Relaxed point defects in Cu2SiSeS2 (Cmc21)

Each is one defect in a periodic cell, named by the atoms that it adds and removes. Nearby atoms may have rearranged, and its site needn't be the most stable one. Unless it was free, the lattice is the bulk crystal's, which may come from another functional.

One interstitial H atom (Cu24HS24Se12Si12, charge +1), loosely relaxed in r2SCAN:
73
Lattice="-11.0414 0 0 -5.5207 9.7243 0 0 0 -12.4163" pbc="T T T"
Cu -1.909 0.993 -12.302
Cu -3.585 4.246 -12.306
Cu -7.41 4.324 -12.297
Cu -12.869 7.435 -12.298
Cu -9.109 7.498 -12.307
H -9.309 1.167 -11.234
Se -5.512 1.076 -10.219
Se -11.019 4.338 -10.224
Se -5.532 7.554 -10.223
S -3.732 4.385 -10.051
S -12.828 7.622 -10.05
S -9.262 7.634 -10.053
S -1.811 1.128 -10.05
S -7.313 4.413 -10.044
S -9.248 1.146 -9.84
Si -5.516 5.344 -9.465
Si -11.05 8.587 -9.467
Si -11.157 2.171 -9.436
Cu -7.381 2.305 -9.193
Cu -3.624 2.275 -9.196
Cu -12.974 5.498 -9.205
Cu -9.133 5.535 -9.194
Cu -14.67 8.672 -9.196
Cu -7.456 8.724 -9.2
Se -11.054 2.197 -7.104
Se -5.522 5.433 -7.103
Se -11.05 8.675 -7.106
S -7.302 2.138 -6.934
S -3.728 2.13 -6.94
S -12.829 5.379 -6.948
S -9.243 5.375 -6.942
S -14.773 8.606 -6.936
S -7.307 8.614 -6.945
Si -5.51 1.168 -6.376
Si -11.035 4.439 -6.381
Si -5.523 7.649 -6.374
Cu -9.103 0.999 -6.107
Cu -1.921 0.993 -6.096
Cu -7.43 4.253 -6.094
Cu -3.587 4.251 -6.1
Cu -12.955 7.486 -6.092
Cu -9.109 7.494 -6.098
Se -5.519 1.079 -4.01
Se -11.041 4.333 -4.018
Se -5.52 7.563 -4.013
S -9.283 1.165 -3.859
S -1.827 1.139 -3.844
S -7.318 4.387 -3.837
S -3.738 4.39 -3.842
S -12.847 7.636 -3.832
S -9.26 7.625 -3.841
Si -11.095 2.115 -3.315
Si -5.532 5.346 -3.286
Si -11.053 8.585 -3.287
Cu -7.463 2.242 -2.995
Cu -3.63 2.282 -2.993
Cu -12.973 5.503 -3.002
Cu -9.129 5.512 -2.997
Cu -7.454 8.733 -2.998
Cu -14.651 8.805 -2.987
Se -11.073 2.189 -0.938
Se -5.507 5.431 -0.911
Se -11.038 8.682 -0.914
Cu -9.007 0.941 -0.786
S -3.705 2.128 -0.734
S -7.225 2.219 -0.734
S -12.813 5.342 -0.746
S -9.237 5.378 -0.742
S -14.731 8.481 -0.741
S -7.305 8.618 -0.741
Si -5.477 1.16 -0.17
Si -11.013 4.413 -0.186
Si -5.537 7.632 -0.173

One interstitial H atom (Cu24HS24Se12Si12, charge -1), loosely relaxed in r2SCAN:
73
Lattice="-11.0414 0 0 -5.5207 9.7243 0 0 0 -12.4163" pbc="T T T"
Cu -2.019 1.015 -12.39
Si -5.526 8.256 -12.361
Cu -9.013 0.991 -12.335
Cu -7.311 4.32 -12.326
Cu -3.703 4.348 -12.33
Cu -12.926 7.45 -12.314
Cu -9.128 7.461 -12.315
H -5.541 9.513 -11.532
Se -5.51 1.035 -10.251
Se -11.031 4.271 -10.246
S -9.236 1.104 -10.059
S -1.804 1.106 -10.091
S -7.311 4.329 -10.054
S -3.724 4.326 -10.056
Se -5.514 7.446 -10.124
S -12.839 7.59 -10.059
S -9.252 7.586 -10.06
Si -11.049 2.049 -9.527
Si -5.521 5.26 -9.463
Si -11.049 8.546 -9.516
Cu -7.44 2.212 -9.21
Cu -3.604 2.223 -9.209
Cu -12.97 5.46 -9.216
Cu -9.124 5.466 -9.213
Cu -14.67 8.709 -9.202
Cu -7.434 8.704 -9.211
Se -11.052 2.155 -7.146
Se -5.526 5.384 -7.092
Se -11.049 8.648 -7.141
S -7.303 2.095 -6.956
S -3.731 2.095 -6.956
S -12.823 5.329 -6.96
S -9.246 5.324 -6.957
S -14.77 8.575 -6.941
S -7.306 8.579 -6.948
Si -5.514 1.135 -6.392
Si -11.033 4.367 -6.398
Si -5.516 7.61 -6.374
Cu -9.114 0.983 -6.113
Cu -1.916 0.972 -6.11
Cu -7.428 4.205 -6.095
Cu -3.59 4.224 -6.102
Cu -12.95 7.444 -6.116
Cu -9.117 7.452 -6.125
Se -5.512 1.054 -4.026
Se -11.033 4.295 -4.029
Se -5.52 7.519 -4.026
S -9.253 1.136 -3.862
S -1.796 1.139 -3.862
S -12.828 7.593 -3.868
S -9.277 7.59 -3.875
S -7.301 4.377 -3.843
S -3.745 4.377 -3.847
Si -11.048 2.082 -3.29
Si -11.055 8.559 -3.299
Si -5.527 5.318 -3.167
Cu -14.659 8.72 -3.074
Cu -7.456 8.707 -3.089
Cu -7.453 2.256 -3.003
Cu -3.605 2.267 -3.003
Cu -12.976 5.474 -3
Cu -9.121 5.486 -2.996
Se -11.047 2.174 -0.928
Se -5.523 5.633 -0.901
Se -11.048 8.688 -0.937
S -3.77 2.205 -0.752
S -14.667 8.614 -0.831
S -7.423 8.629 -0.848
S -7.289 2.188 -0.748
S -12.831 5.344 -0.744
S -9.237 5.342 -0.742
Si -5.522 1.19 -0.214
Si -11.031 4.391 -0.204

One interstitial H atom (Cu24HS24Se12Si12, atomic moments summing to 0.9 μB), loosely relaxed in r2SCAN:
73
Lattice="-11.0414 0 0 -5.5207 9.7243 0 0 0 -12.4163" pbc="T T T"
Cu -9.009 1.007 -12.355
Si -5.526 8.221 -12.375
Cu -1.981 0.96 -12.345
Cu -7.307 4.324 -12.32
Cu -3.699 4.291 -12.344
Cu -9.145 7.445 -12.314
Cu -12.959 7.458 -12.313
H -5.562 9.514 -11.603
Se -5.515 1.041 -10.242
Se -11.032 4.28 -10.235
S -9.243 1.103 -10.071
S -1.814 1.115 -10.062
S -3.728 4.338 -10.064
Se -5.509 7.466 -10.128
S -12.838 7.589 -10.059
S -9.254 7.593 -10.061
S -7.318 4.334 -10.049
Si -11.044 2.059 -9.515
Si -5.532 5.269 -9.464
Si -11.049 8.55 -9.507
Cu -7.45 2.213 -9.209
Cu -3.611 2.243 -9.202
Cu -12.967 5.464 -9.213
Cu -9.124 5.477 -9.206
Cu -14.664 8.714 -9.204
Cu -7.431 8.7 -9.21
Se -11.051 2.16 -7.141
Se -5.525 5.392 -7.095
Se -11.048 8.65 -7.137
S -7.306 2.101 -6.956
S -3.73 2.098 -6.953
S -12.825 5.333 -6.957
S -9.244 5.329 -6.952
S -14.763 8.579 -6.942
S -7.308 8.58 -6.948
Si -5.519 1.137 -6.393
Si -11.032 4.374 -6.397
Si -5.512 7.617 -6.378
Cu -9.112 0.984 -6.113
Cu -1.917 0.972 -6.11
Cu -7.422 4.21 -6.1
Cu -3.591 4.221 -6.105
Cu -12.951 7.446 -6.11
Cu -9.116 7.453 -6.12
Se -5.517 1.055 -4.027
Se -11.035 4.298 -4.026
Se -5.516 7.523 -4.022
S -9.252 1.14 -3.864
S -1.801 1.14 -3.867
S -12.83 7.591 -3.864
S -9.278 7.592 -3.873
S -7.303 4.379 -3.844
S -3.742 4.374 -3.847
Si -11.049 2.089 -3.295
Si -11.054 8.564 -3.3
Si -5.53 5.318 -3.177
Cu -14.654 8.727 -3.083
Cu -7.45 8.714 -3.094
Cu -7.451 2.258 -3.005
Cu -3.603 2.268 -2.997
Cu -12.972 5.476 -3
Cu -9.123 5.485 -2.998
Se -11.047 2.187 -0.93
Se -5.511 5.616 -0.899
S -7.438 8.593 -0.86
Se -11.053 8.685 -0.935
S -7.265 2.193 -0.753
S -3.734 2.155 -0.752
S -14.669 8.625 -0.842
S -12.841 5.343 -0.742
S -9.234 5.336 -0.743
Si -5.52 1.171 -0.198
Si -11.033 4.4 -0.19
